Relaxed structures from a DFT study of interstitial S at the Lomer edge dislocation in Si (Fd-3m)

They can include metastable forms and reference structures, such as a clean host or a free molecule. Learned potentials proposed many of the starting structures, and made any amorphous part.

The defect in the dipole's cell (SSi560), relaxed in r2SCAN:
561
Lattice="19.118 -19.3038 -1.9265 19.1181 19.3038 1.9234 0 0 15.3992" pbc="T T T"
Si 19.205 -17.249 -0.002
Si 21.221 -15.865 -0.002
Si 17.391 -15.847 -0.002
Si 15.891 -11.691 -0.001
Si 19.629 -11.742 -0.002
Si 23.471 -11.729 -0.003
Si 12.127 -11.566 -0.001
Si 25.451 -10.364 -0.003
Si 10.196 -10.299 -0.001
Si 14.05 -10.301 -0.001
Si 17.78 -10.326 -0.001
Si 21.551 -10.345 -0.002
Si 8.282 -6.477 -0.001
Si 12.119 -6.478 -0.002
Si 15.826 -6.315 -0.002
Si 19.529 -6.194 -0.002
Si 23.399 -6.162 -0.002
Si 31.347 -6.095 -0.031
Si 27.376 -6.032 0.008
Si 10.2 -5.241 -0.001
Si 6.502 -5.025 -0.002
Si 13.899 -5.027 -0.002
Si 17.574 -4.816 -0.002
Si 21.389 -4.799 -0.001
Si 33.397 -4.76 -0.013
Si 25.295 -4.733 -0.01
Si 29.409 -4.654 -0.044
Si 9.006 -1.246 -0.002
Si 11.385 -1.248 -0.001
Si 5.424 -0.763 -0.002
Si 14.96 -0.764 -0.002
Si 1.56 -0.707 -0.002
Si 18.815 -0.703 -0.004
Si 35.93 -0.666 -0.008
Si 22.663 -0.646 -0.012
Si 31.99 -0.565 0.003
Si 18.867 -18.592 1.926
Si 17.58 -14.491 1.923
Si 21.398 -14.495 1.923
Si 19.532 -13.11 1.923
Si 23.398 -13.132 1.922
Si 15.818 -13.008 1.921
Si 10.199 -9.018 1.924
Si 14.051 -9.017 1.923
Si 17.783 -8.989 1.923
Si 21.553 -8.953 1.922
Si 25.453 -8.93 1.922
Si 29.326 -8.929 1.922
Si 8.269 -7.751 1.924
Si 12.129 -7.752 1.924
Si 15.894 -7.628 1.923
Si 19.626 -7.563 1.923
Si 23.472 -7.565 1.922
Si 27.387 -7.487 1.922
Si 10.2 -3.996 1.924
Si 6.6 -3.726 1.924
Si 13.801 -3.727 1.924
Si 17.368 -3.461 1.923
Si 21.17 -3.428 1.923
Si 25.053 -3.359 1.922
Si 29.833 -3.38 1.923
Si 33.676 -3.393 1.922
Si 8.515 -2.479 1.924
Si 11.884 -2.48 1.924
Si 5.013 -2.096 1.925
Si 15.387 -2.096 1.923
Si 19.163 -2.044 1.923
Si 22.987 -1.994 1.923
Si 31.842 -1.979 1.922
Si 35.686 -2.025 1.922
Si 26.548 -1.571 1.922
S 28.71 -1.575 1.911
Si 7.943 1.898 1.924
Si 12.439 1.898 1.924
Si 3.946 2.024 1.924
Si 16.431 2.027 1.923
Si 20.279 2.069 1.923
Si 34.523 2.092 1.922
Si 24.038 2.155 1.923
Si 30.97 2.441 1.923
Si 27.598 2.489 1.922
Si 10.191 3.116 1.924
Si 6.049 3.347 1.924
Si 14.331 3.347 1.924
Si 18.268 3.446 1.923
Si 22.069 3.501 1.924
Si 25.678 3.735 1.923
Si 32.9 3.691 1.922
Si 29.303 3.983 1.923
Si 8.26 7.489 1.923
Si 12.134 7.485 1.923
Si 16.04 7.569 1.922
Si 19.874 7.573 1.923
Si 23.611 7.629 1.922
Si 27.382 7.742 1.922
Si 10.199 8.929 1.922
Si 14.065 8.929 1.92
Si 17.955 8.961 1.922
Si 21.724 8.989 1.922
Si 25.46 9.008 1.923
Si 23.696 12.99 1.922
Si 16.153 13.118 1.914
Si 20.001 13.105 1.921
Si 18.145 14.494 1.921
Si 21.949 14.488 1.923
Si 19.207 -17.248 3.85
Si 21.222 -15.864 3.849
Si 17.393 -15.846 3.848
Si 15.891 -11.692 3.846
Si 19.629 -11.742 3.847
Si 23.471 -11.729 3.847
Si 12.128 -11.566 3.848
Si 25.451 -10.364 3.848
Si 10.198 -10.298 3.849
Si 14.05 -10.302 3.848
Si 17.78 -10.327 3.847
Si 21.551 -10.345 3.847
Si 8.282 -6.476 3.849
Si 12.119 -6.478 3.849
Si 15.826 -6.315 3.849
Si 19.528 -6.195 3.848
Si 23.399 -6.161 3.847
Si 27.375 -6.032 3.837
Si 10.2 -5.24 3.849
Si 6.503 -5.025 3.85
Si 13.899 -5.027 3.849
Si 17.573 -4.816 3.848
Si 21.389 -4.799 3.847
Si 9.006 -1.246 3.849
Si 11.385 -1.248 3.849
Si 14.96 -0.764 3.849
Si 31.991 -0.565 3.841
Si 7.554 0.548 3.85
Si 12.832 0.548 3.849
Si 16.76 0.674 3.849
Si 20.612 0.725 3.85
Si 34.111 0.759 3.848
Si 28.071 1.248 3.848
Si 30.468 1.189 3.839
Si 10.192 4.577 3.849
Si 6.173 4.745 3.849
Si 14.211 4.744 3.849
Si 18.099 4.815 3.85
Si 25.596 5.032 3.85
Si 33.008 5.004 3.842
Si 29.309 5.23 3.847
Si 8.233 6.042 3.849
Si 12.153 6.039 3.849
Si 16.103 6.171 3.849
Si 23.67 6.32 3.849
Si 27.39 6.468 3.848
Si 31.231 6.462 3.846
Si 17.968 10.347 3.849
Si 21.733 10.321 3.848
Si 25.464 10.291 3.848
Si 14.079 10.357 3.849
Si 16.056 11.73 3.849
Si 19.892 11.742 3.849
Si 23.623 11.68 3.848
Si 12.159 11.8 3.849
Si 22.158 15.841 3.848
Si 18.377 15.857 3.848
Si 20.362 17.251 3.848
Si 31.346 -6.093 3.875
Si 33.396 -4.759 3.857
Si 25.294 -4.732 3.854
Si 29.407 -4.652 3.89
Si 5.424 -0.763 3.851
Si 1.56 -0.707 3.851
Si 18.815 -0.703 3.851
Si 35.93 -0.666 3.851
Si 22.662 -0.646 3.858
Si 26.437 -0.388 3.936
Si 3.618 0.671 3.851
Si 24.384 0.88 3.903
Si 21.902 4.844 3.854
Si 19.957 6.213 3.851
Si 29.322 -3.093 5.745
Si 27.012 -1.865 5.746
Si 18.857 -18.593 5.773
Si 17.581 -14.49 5.773
Si 21.399 -14.494 5.773
Si 19.532 -13.109 5.773
Si 23.398 -13.131 5.773
Si 15.821 -13.006 5.771
Si 10.2 -9.018 5.774
Si 14.052 -9.017 5.773
Si 17.781 -8.99 5.773
Si 21.551 -8.953 5.772
Si 25.453 -8.925 5.771
Si 29.322 -8.923 5.773
Si 8.27 -7.75 5.774
Si 12.13 -7.752 5.774
Si 15.893 -7.628 5.773
Si 19.624 -7.564 5.772
Si 23.469 -7.564 5.772
Si 27.383 -7.473 5.77
Si 10.197 -3.995 5.774
Si 6.59 -3.724 5.774
Si 13.804 -3.726 5.774
Si 17.38 -3.46 5.773
Si 21.2 -3.432 5.773
Si 25.142 -3.331 5.773
Si 33.485 -3.347 5.773
Si 8.51 -2.479 5.774
Si 11.884 -2.48 5.774
Si 4.997 -2.097 5.775
Si 15.394 -2.097 5.773
Si 19.183 -2.048 5.773
Si 23.033 -2.008 5.772
Si 35.587 -2.022 5.773
Si 31.586 -1.901 5.769
Si 7.943 1.898 5.775
Si 12.44 1.897 5.775
Si 3.946 2.025 5.775
Si 16.433 2.026 5.775
Si 20.282 2.068 5.778
Si 34.526 2.094 5.771
Si 24.029 2.172 5.823
Si 30.989 2.446 5.753
Si 27.604 2.49 5.771
Si 10.191 3.115 5.775
Si 6.049 3.347 5.774
Si 14.332 3.346 5.775
Si 18.27 3.445 5.775
Si 22.062 3.511 5.795
Si 25.683 3.738 5.779
Si 32.91 3.701 5.766
Si 29.312 3.982 5.769
Si 8.26 7.489 5.774
Si 12.134 7.485 5.775
Si 16.04 7.569 5.776
Si 19.874 7.574 5.777
Si 23.612 7.629 5.775
Si 27.383 7.743 5.773
Si 10.199 8.929 5.776
Si 14.065 8.929 5.778
Si 17.955 8.962 5.776
Si 21.725 8.989 5.775
Si 25.461 9.008 5.774
Si 23.696 12.991 5.774
Si 16.152 13.119 5.783
Si 20.001 13.106 5.776
Si 18.144 14.495 5.775
Si 21.949 14.488 5.773
Si 19.204 -17.249 7.698
Si 21.22 -15.865 7.697
Si 17.391 -15.847 7.698
Si 15.891 -11.693 7.698
Si 19.629 -11.742 7.697
Si 23.472 -11.727 7.697
Si 12.129 -11.565 7.698
Si 25.451 -10.36 7.697
Si 10.2 -10.296 7.699
Si 14.051 -10.301 7.698
Si 17.779 -10.327 7.698
Si 21.551 -10.344 7.697
Si 8.279 -6.475 7.699
Si 12.117 -6.477 7.699
Si 15.825 -6.315 7.699
Si 19.526 -6.196 7.698
Si 23.392 -6.161 7.697
Si 27.351 -6.022 7.693
Si 31.28 -6.028 7.693
Si 10.198 -5.24 7.699
Si 6.497 -5.024 7.699
Si 13.898 -5.027 7.699
Si 17.573 -4.817 7.698
Si 21.387 -4.804 7.697
Si 25.282 -4.731 7.696
Si 33.347 -4.741 7.698
Si 29.31 -4.554 7.684
Si 9.005 -1.245 7.699
Si 11.386 -1.247 7.699
Si 5.418 -0.764 7.7
Si 14.969 -0.765 7.698
Si 1.549 -0.708 7.7
Si 18.836 -0.706 7.699
Si 22.705 -0.657 7.699
Si 35.911 -0.667 7.697
Si 26.646 -0.533 7.692
Si 31.963 -0.548 7.696
Si 7.55 0.546 7.699
Si 12.836 0.546 7.699
Si 3.611 0.67 7.7
Si 16.773 0.671 7.698
Si 20.641 0.719 7.697
Si 24.504 0.784 7.7
Si 34.1 0.762 7.696
Si 28.109 1.25 7.691
Si 30.494 1.235 7.693
Si 10.192 4.577 7.7
Si 6.172 4.745 7.699
Si 14.212 4.744 7.7
Si 18.101 4.814 7.701
Si 21.901 4.85 7.715
Si 25.602 5.035 7.702
Si 33.011 5.006 7.692
Si 29.315 5.228 7.695
Si 8.232 6.042 7.7
Si 12.153 6.039 7.7
Si 16.104 6.17 7.702
Si 19.955 6.217 7.707
Si 23.674 6.32 7.701
Si 27.396 6.469 7.698
Si 31.234 6.463 7.697
Si 17.967 10.347 7.703
Si 21.732 10.323 7.699
Si 25.465 10.292 7.698
Si 14.082 10.35 7.712
Si 16.055 11.726 7.707
Si 19.89 11.743 7.701
Si 23.623 11.68 7.699
Si 12.166 11.791 7.721
Si 22.13 15.844 7.699
Si 18.309 15.867 7.699
Si 20.323 17.252 7.698
Si 18.857 -18.593 9.623
Si 17.581 -14.49 9.622
Si 21.399 -14.493 9.622
Si 19.532 -13.109 9.622
Si 23.398 -13.13 9.622
Si 15.821 -13.006 9.625
Si 10.198 -9.017 9.624
Si 14.051 -9.017 9.624
Si 17.78 -8.991 9.623
Si 21.55 -8.953 9.622
Si 25.45 -8.924 9.622
Si 29.313 -8.916 9.622
Si 12.129 -7.752 9.624
Si 8.268 -7.75 9.624
Si 15.893 -7.628 9.623
Si 19.623 -7.565 9.623
Si 23.466 -7.564 9.622
Si 27.377 -7.47 9.622
Si 10.196 -3.994 9.624
Si 6.588 -3.723 9.624
Si 13.805 -3.726 9.623
Si 17.383 -3.46 9.622
Si 21.207 -3.432 9.622
Si 25.155 -3.333 9.622
Si 33.47 -3.342 9.622
Si 29.313 -3.103 9.623
Si 8.509 -2.479 9.623
Si 11.884 -2.48 9.624
Si 4.993 -2.098 9.624
Si 15.397 -2.098 9.623
Si 19.189 -2.05 9.623
Si 23.045 -2.013 9.622
Si 35.577 -2.021 9.622
Si 27.045 -1.882 9.623
Si 31.572 -1.896 9.622
Si 7.941 1.897 9.623
Si 12.443 1.896 9.623
Si 3.943 2.024 9.624
Si 16.441 2.024 9.623
Si 20.296 2.061 9.622
Si 24.088 2.113 9.623
Si 34.523 2.094 9.621
Si 27.615 2.477 9.621
Si 30.995 2.465 9.623
Si 10.191 3.114 9.623
Si 6.047 3.346 9.623
Si 14.336 3.344 9.624
Si 18.281 3.44 9.622
Si 22.1 3.475 9.623
Si 25.695 3.727 9.622
Si 32.918 3.71 9.622
Si 29.31 3.985 9.622
Si 8.258 7.49 9.624
Si 12.13 7.487 9.625
Si 16.04 7.568 9.629
Si 19.868 7.583 9.625
Si 23.613 7.633 9.623
Si 27.388 7.744 9.623
Si 10.195 8.933 9.625
Si 14.065 8.926 9.633
Si 17.951 8.965 9.627
Si 21.724 8.991 9.624
Si 25.464 9.009 9.623
Si 23.688 12.993 9.623
Si 16.121 13.137 9.625
Si 19.985 13.111 9.624
Si 18.122 14.498 9.624
Si 21.937 14.488 9.623
Si 19.207 -17.248 11.546
Si 21.222 -15.864 11.546
Si 17.393 -15.846 11.547
Si 19.628 -11.742 11.548
Si 23.471 -11.728 11.547
Si 12.127 -11.567 11.549
Si 25.451 -10.361 11.547
Si 10.197 -10.298 11.548
Si 14.05 -10.302 11.548
Si 17.779 -10.327 11.549
Si 21.55 -10.345 11.547
Si 8.279 -6.475 11.549
Si 12.117 -6.477 11.548
Si 15.825 -6.315 11.548
Si 19.526 -6.196 11.547
Si 23.392 -6.161 11.547
Si 10.198 -5.24 11.548
Si 6.497 -5.024 11.548
Si 13.898 -5.027 11.548
Si 17.573 -4.817 11.547
Si 21.387 -4.804 11.547
Si 25.282 -4.731 11.548
Si 33.347 -4.741 11.547
Si 9.005 -1.245 11.548
Si 11.386 -1.247 11.548
Si 5.418 -0.764 11.549
Si 14.969 -0.765 11.547
Si 1.549 -0.708 11.548
Si 18.836 -0.706 11.547
Si 22.705 -0.657 11.546
Si 35.911 -0.667 11.545
Si 31.962 -0.548 11.549
Si 7.55 0.546 11.548
Si 12.836 0.546 11.548
Si 3.611 0.67 11.549
Si 16.773 0.671 11.547
Si 20.641 0.719 11.547
Si 24.505 0.784 11.546
Si 34.1 0.762 11.547
Si 10.191 4.576 11.548
Si 6.172 4.745 11.548
Si 14.211 4.742 11.547
Si 18.104 4.81 11.546
Si 21.901 4.848 11.531
Si 25.603 5.034 11.543
Si 29.315 5.228 11.549
Si 8.232 6.042 11.548
Si 12.152 6.038 11.548
Si 16.108 6.162 11.547
Si 19.957 6.214 11.54
Si 23.674 6.319 11.544
Si 27.396 6.469 11.547
Si 31.234 6.463 11.546
Si 21.727 10.325 11.548
Si 25.463 10.293 11.547
Si 14.06 10.375 11.548
Si 17.957 10.354 11.549
Si 16.042 11.737 11.549
Si 19.884 11.745 11.548
Si 23.62 11.681 11.547
Si 12.132 11.831 11.548
Si 22.126 15.844 11.548
Si 18.3 15.869 11.548
Si 20.317 17.252 11.548
Si 15.89 -11.693 11.55
Si 27.351 -6.022 11.551
Si 31.28 -6.029 11.551
Si 29.311 -4.554 11.562
Si 26.646 -0.534 11.554
Si 28.109 1.25 11.552
Si 30.494 1.235 11.552
Si 33.011 5.006 11.551
Si 24.029 2.172 13.422
Si 18.867 -18.592 13.47
Si 17.58 -14.491 13.473
Si 21.398 -14.495 13.472
Si 19.531 -13.11 13.472
Si 23.398 -13.132 13.471
Si 15.818 -13.008 13.475
Si 10.198 -9.018 13.473
Si 14.051 -9.017 13.473
Si 17.782 -8.989 13.473
Si 21.551 -8.954 13.472
Si 25.454 -8.926 13.473
Si 29.322 -8.924 13.471
Si 8.269 -7.751 13.473
Si 12.129 -7.753 13.473
Si 15.893 -7.628 13.473
Si 19.624 -7.563 13.472
Si 23.469 -7.565 13.471
Si 27.383 -7.474 13.474
Si 10.197 -3.995 13.473
Si 6.59 -3.723 13.473
Si 13.804 -3.726 13.473
Si 17.38 -3.46 13.472
Si 21.2 -3.431 13.472
Si 25.143 -3.33 13.471
Si 33.485 -3.347 13.471
Si 29.322 -3.094 13.502
Si 8.51 -2.479 13.473
Si 11.884 -2.48 13.473
Si 4.997 -2.097 13.474
Si 15.394 -2.097 13.473
Si 19.183 -2.048 13.473
Si 23.033 -2.008 13.473
Si 35.587 -2.022 13.47
Si 27.013 -1.865 13.5
Si 31.586 -1.901 13.476
Si 7.942 1.898 13.472
Si 12.44 1.897 13.472
Si 3.945 2.025 13.473
Si 16.433 2.026 13.471
Si 20.283 2.067 13.468
Si 34.526 2.094 13.472
Si 30.989 2.446 13.492
Si 27.604 2.49 13.473
Si 10.191 3.114 13.472
Si 6.048 3.347 13.473
Si 14.332 3.345 13.472
Si 18.271 3.443 13.472
Si 22.062 3.51 13.451
Si 25.683 3.737 13.466
Si 32.91 3.701 13.477
Si 29.312 3.982 13.475
Si 8.258 7.49 13.472
Si 12.13 7.486 13.471
Si 16.041 7.566 13.467
Si 19.875 7.573 13.468
Si 23.612 7.629 13.469
Si 27.383 7.743 13.472
Si 10.195 8.933 13.471
Si 14.066 8.925 13.463
Si 17.955 8.959 13.468
Si 21.724 8.988 13.47
Si 25.461 9.008 13.471
Si 23.688 12.993 13.472
Si 16.121 13.137 13.473
Si 19.985 13.11 13.472
Si 18.122 14.498 13.472
Si 21.938 14.488 13.472
Si 26.435 -0.387 15.309
Si 24.383 0.881 15.343
Si 7.553 0.548 15.398
Si 12.831 0.548 15.398
Si 3.617 0.671 15.398
Si 16.76 0.674 15.397
Si 20.613 0.724 15.396
Si 34.11 0.758 15.395
Si 28.071 1.248 15.396
Si 30.468 1.189 15.406
Si 10.192 4.577 15.397
Si 6.172 4.745 15.398
Si 14.211 4.743 15.397
Si 18.099 4.814 15.396
Si 21.902 4.844 15.392
Si 25.596 5.032 15.395
Si 33.007 5.004 15.401
Si 29.309 5.23 15.398
Si 8.232 6.042 15.397
Si 12.153 6.039 15.396
Si 16.103 6.17 15.395
Si 19.957 6.213 15.395
Si 23.67 6.32 15.395
Si 27.39 6.468 15.396
Si 31.231 6.462 15.397
Si 14.083 10.349 15.384
Si 17.969 10.344 15.393
Si 21.732 10.321 15.395
Si 25.464 10.291 15.396
Si 16.057 11.724 15.389
Si 19.891 11.741 15.395
Si 23.622 11.679 15.396
Si 12.167 11.79 15.375
Si 22.13 15.844 15.397
Si 18.309 15.867 15.397
Si 20.323 17.252 15.397
